Relaxed structures: P21/c La2Si2O7(001) on P63mc BeO(10-10)

1 cell of La2Si2O7(001) on 4 of BeO(10-10), with [100] along [1-210]; the film is strained by −0.1% and −0.9% in the plane and +0.5% along its normal. The learned potential PET-MAD placed the film on the substrate, for up to three pairs of terminations. DFT then relaxed up to 6 Å on each side of the interface, with the rest of the substrate held and the rest of the film rigid, and the same atoms of each slab alone.

The strained slab of P21/c La2Si2O7(001) alone (12 La, 42 O and 12 Si atoms), relaxed in r2SCAN+rVV10:
66
Lattice="5.3774 0 0 0 8.7324 0 0 0 33.6" pbc="T T F"
O 0.546 2.773 6.759
La 2.327 3.755 7.692
O 3.577 2.053 7.818
O 0.227 0.305 7.946
Si 5.173 1.844 7.861
O 4.016 4.79 9.248
La 5.305 7.303 9.243
O 2.965 7.871 9.181
O 0.342 2.595 9.292
O 1.203 5.018 9.519
Si 5.308 4.046 9.921
Si 2.742 8.228 10.722
O 2.819 1.054 11.193
O 1.35 7.545 11.233
O 5.051 4.061 11.508
La 2.752 5.198 11.51
O 3.975 7.402 11.456
O 2.291 3.246 12.621
Si 2.652 1.677 12.697
La 0.035 7.791 13.386
O 1.415 1.033 13.533
O 4 1.445 13.592
O 4.072 5.4 13.729
O 1.487 5.812 13.668
La 0.074 3.427 13.876
Si 2.836 6.049 14.555
O 3.22 7.602 14.629
O 0.451 8.421 15.707
La 2.724 0.802 15.755
O 1.45 3.032 15.895
O 2.666 5.428 16.047
O 4.041 3.124 16.145
Si 2.672 3.898 16.574
Si 0.171 8.336 17.291
O 4.179 0.377 17.719
O 0.176 6.804 17.814
O 1.392 0.469 17.973
La 0.119 2.703 18.111
O 2.396 3.811 18.158
O 5 4.631 19.24
Si 0.008 6.184 19.307
La 2.769 0.078 19.988
O 4.149 6.837 20.132
O 1.357 6.423 20.194
O 4.224 2.057 20.273
O 1.433 2.466 20.333
La 2.81 4.442 20.479
O 0.578 0.265 21.232
Si 0.196 1.819 21.16
O 3.114 8.04 22.335
O 4.232 4.836 22.412
La 0.107 7.047 22.364
O 1.477 4.724 22.619
O 0.035 2.462 22.651
Si 0.097 4.015 23.13
Si 2.898 8.185 23.923
O 2.707 0.996 24.366
O 1.584 7.318 24.409
La 2.905 4.928 24.601
O 4.16 7.385 24.607
O 5.271 4.362 24.673
Si 3.035 1.611 25.895
O 2.656 3.164 25.866
O 4.616 1.344 26.132
La 0.346 8.296 26.286
O 2.189 0.624 26.878

The interface (56 Be, 12 La, 98 O and 12 Si atoms), relaxed in r2SCAN+rVV10:
178
Lattice="5.3774 0 0 0 8.7324 0 0 0 50.4" pbc="T T F"
O 2.688 2.743 6.776
O 5.376 2.743 6.776
O 2.688 7.109 6.776
O 5.376 7.109 6.776
Be 2.687 4.226 6.998
Be 5.376 4.226 6.998
Be 2.687 8.592 6.998
Be 5.376 8.592 6.998
Be 1.344 2.197 7.41
Be 4.032 2.197 7.41
Be 1.344 6.563 7.41
Be 4.032 6.563 7.41
O 1.342 0.538 7.476
O 4.031 0.538 7.476
O 1.342 4.905 7.476
O 4.031 4.905 7.476
O 1.343 2.722 9.068
O 4.032 2.722 9.068
Be 1.344 4.351 9.099
Be 4.033 4.351 9.099
O 1.343 7.088 9.068
O 4.032 7.088 9.068
Be 1.344 8.717 9.099
Be 4.033 8.717 9.099
O 0 0.537 9.827
O 2.689 0.537 9.827
Be 0 2.193 9.82
Be 2.688 2.193 9.82
O 0 4.903 9.827
O 2.689 4.903 9.827
Be 0 6.559 9.82
Be 2.688 6.559 9.82
Be 0 0 11.381
Be 2.689 0 11.381
O 0 2.716 11.381
O 2.689 2.716 11.381
Be 0 4.366 11.381
Be 2.689 4.366 11.381
O 0 7.082 11.381
O 2.689 7.082 11.381
O 1.344 0.533 12.157
O 4.033 0.533 12.157
Be 1.344 2.183 12.157
Be 4.033 2.183 12.157
O 1.344 4.899 12.157
O 4.033 4.899 12.157
Be 1.344 6.549 12.157
Be 4.033 6.549 12.157
Be 1.344 0 13.71
Be 4.033 0 13.71
O 1.344 2.716 13.71
O 4.033 2.716 13.71
Be 1.344 4.366 13.71
Be 4.033 4.366 13.71
O 1.344 7.082 13.71
O 4.033 7.082 13.71
O 0 0.533 14.486
O 2.689 0.533 14.486
Be 0 2.183 14.486
Be 2.689 2.183 14.486
O 0 4.899 14.486
O 2.689 4.899 14.486
Be 0 6.549 14.486
Be 2.689 6.549 14.486
Be 0 0 16.038
Be 2.689 0 16.038
O 0 2.716 16.038
O 2.689 2.716 16.038
Be 0 4.366 16.038
Be 2.689 4.366 16.038
O 0 7.082 16.038
O 2.689 7.082 16.038
O 1.344 0.533 16.814
O 4.033 0.533 16.814
Be 1.344 2.183 16.814
Be 4.033 2.183 16.814
O 1.344 4.899 16.814
O 4.033 4.899 16.814
Be 1.344 6.549 16.814
Be 4.033 6.549 16.814
Be 1.345 0.036 18.378
Be 4.032 0.036 18.378
O 1.343 2.718 18.39
O 4.034 2.718 18.39
Be 1.355 4.344 18.366
Be 4.022 4.344 18.366
O 1.345 7.081 18.356
O 4.031 7.081 18.356
O -0.001 0.539 19.121
O 2.688 0.537 19.119
O 5.377 4.903 19.123
Be 2.688 6.535 19.066
Be 0 6.551 19.059
Be 2.689 2.174 19.196
Be 5.377 2.168 19.192
O 2.688 4.896 19.162
Be -0.001 4.341 20.649
O 0 7.078 20.668
O 2.687 7.07 20.668
Be 2.687 0.049 20.752
Be 0 0.052 20.761
O 2.69 2.713 20.77
O 5.375 2.735 20.793
Be 2.688 4.32 20.8
Be 1.345 6.459 21.116
Be 4.031 6.46 21.114
O 1.346 0.499 21.401
O 4.03 0.495 21.4
O 1.314 4.971 21.471
O 4.061 4.971 21.47
Be 1.355 2.046 21.564
Be 4.021 2.039 21.569
O 1.38 2.53 23.145
O 4 2.5 23.161
La 5.369 4.325 23.496
Si 2.688 2.814 24.042
O 2.725 4.43 24.37
O 2.64 2.047 25.464
O 0.054 5.448 25.558
La 2.685 6.401 25.764
O 1.386 8.361 25.831
O 3.873 8.483 26.15
Si 2.545 0.675 26.324
Si 0.005 5.237 27.168
O 0.052 3.684 27.617
O 4.044 5.981 27.698
O 1.29 6.055 27.758
O 2.216 0.965 27.887
La 0.06 8.388 27.909
O 4.905 1.538 29.12
Si 5.282 3.096 29.146
La 2.669 5.747 29.811
O 1.257 3.36 30.017
O 4.049 3.773 29.958
O 4.121 7.726 30.093
O 1.329 8.138 30.153
La 2.708 1.379 30.301
Si 0.092 7.489 30.979
O 0.477 5.936 31.054
O 3.085 5.117 32.131
La 5.358 4.003 32.18
O 4.084 1.774 32.319
O 5.3 8.11 32.471
O 1.298 1.682 32.569
Si 5.306 0.908 32.998
Si 2.805 5.202 33.716
O 1.435 4.429 34.143
O 2.81 6.734 34.239
O 4.026 4.337 34.398
La 2.753 2.102 34.536
O 5.03 0.995 34.583
O 2.256 0.174 35.665
Si 2.642 7.354 35.732
La 0.026 4.728 36.413
O 1.406 6.701 36.557
O 3.992 7.115 36.619
O 1.481 2.749 36.698
O 4.067 2.339 36.758
La 0.067 0.364 36.903
Si 2.83 2.987 37.585
O 3.212 4.54 37.657
O 0.524 5.14 38.802
La 2.675 6.428 38.824
O 1.397 0.03 38.962
O 4.008 0.087 39.049
O 2.655 2.384 39.09
Si 2.674 0.847 39.573
Si 0.207 5.365 40.382
O 4.234 6.252 40.586
O 1.344 6.442 40.883
La 0.008 8.38 40.955
O 2.58 0.684 41.185
O 0.216 3.949 41.177
O 5.352 1.542 42.362
Si 5.247 3.201 42.586
O 3.759 3.521 43.063
La 2.453 1.851 43.235
O 1.027 3.433 43.677

The strained slab of P21/c La2Si2O7(001) alone (12 La, 42 O and 12 Si atoms), relaxed in r2SCAN+rVV10:
66
Lattice="5.3774 0 0 0 8.7324 0 0 0 34.56" pbc="T T F"
O 1.643 2.635 6.964
La 0.166 4.159 7.435
O 4.279 2.435 7.527
Si 2.822 2.855 8.034
O 2.838 4.522 8.225
O 2.472 2.151 9.466
O 0.172 5.368 9.458
La 2.702 6.437 9.685
O 1.371 8.378 9.761
O 3.85 8.579 10.068
Si 2.497 0.732 10.266
Si 0.048 5.218 11.073
O 0.051 3.676 11.553
O 4.086 5.994 11.57
O 1.319 6.05 11.679
O 2.173 0.966 11.841
La 0.041 8.386 11.834
O 4.885 1.531 13.05
Si 5.273 3.087 13.076
La 2.659 5.738 13.74
O 1.247 3.351 13.946
O 4.039 3.764 13.887
O 4.111 7.717 14.022
O 1.319 8.129 14.082
La 2.699 1.369 14.23
Si 0.082 7.48 14.909
O 0.467 5.927 14.983
La 5.348 3.994 16.109
O 3.075 5.108 16.061
O 4.074 1.765 16.248
O 5.29 8.101 16.401
O 1.288 1.673 16.499
Si 5.296 0.899 16.928
Si 2.795 5.193 17.645
O 1.425 4.42 18.072
O 2.8 6.725 18.168
O 4.016 4.328 18.327
O 5.02 0.986 18.512
La 2.743 2.093 18.465
O 2.247 0.165 19.594
Si 2.632 7.345 19.661
La 0.016 4.719 20.342
O 1.396 6.692 20.486
O 3.982 7.106 20.548
O 1.471 2.74 20.627
O 4.057 2.33 20.687
La 0.057 0.354 20.832
Si 2.82 2.978 21.514
O 3.202 4.531 21.586
O 0.514 5.131 22.731
La 2.665 6.419 22.754
O 1.387 0.02 22.891
O 3.998 0.078 22.978
O 2.646 2.375 23.019
Si 2.664 0.838 23.503
Si 0.197 5.356 24.311
O 4.224 6.243 24.515
O 1.334 6.433 24.812
La 5.375 8.37 24.884
O 2.57 0.674 25.114
O 0.206 3.939 25.106
O 5.342 1.533 26.291
Si 5.237 3.191 26.515
O 3.749 3.511 26.992
La 2.443 1.842 27.164
O 1.017 3.424 27.606
